Relaxed surfaces of AsTe4Mo2 (R-3m)

Miller indices refer to the conventional cell with roughly a = 3.5 Å, c = 98.5 Å. A slab's termination, or an adsorbate's site, needn't be the most stable one. Unless it was free, the lattice is the bulk crystal's, which may come from another functional.

A (0001) slab (2 As, 4 Mo and 8 Te atoms), relaxed in r2SCAN+rVV10 with the first 8 atoms held:
14
Lattice="3.5499 0 0 -1.775 3.0743 0 0 0 43.9699" pbc="T T F"
As 1.775 1.025 14.216
As 0 2.05 15.589
Te 0 0 18.932
Mo 0 2.05 20.724
Te 0 0 22.515
Te 0 2.05 26.015
Mo 0 0 27.806
Te 0 2.05 29.598
Te 0 0 7.289
Mo 1.775 1.025 9.078
Te 0 0 10.871
Te 0 0 33.099
Mo 0 2.05 34.892
Te 0 0 36.681

A (0001) slab (2 As, 4 Mo and 8 Te atoms), relaxed in r2SCAN+rVV10:
14
Lattice="3.5499 0 0 -1.775 3.0743 0 0 0 43.9709" pbc="T T F"
Te 0 0 7.289
Mo 0 2.05 9.079
Te 0 0 10.871
Te 0 2.05 14.375
Mo 0 0 16.167
Te 0 2.05 17.958
As 0 0 21.299
As 1.775 1.025 22.672
Te 0 2.05 26.012
Mo 1.775 1.025 27.804
Te 0 2.05 29.595
Te 1.775 1.025 33.1
Mo 0 2.05 34.892
Te 1.775 1.025 36.682
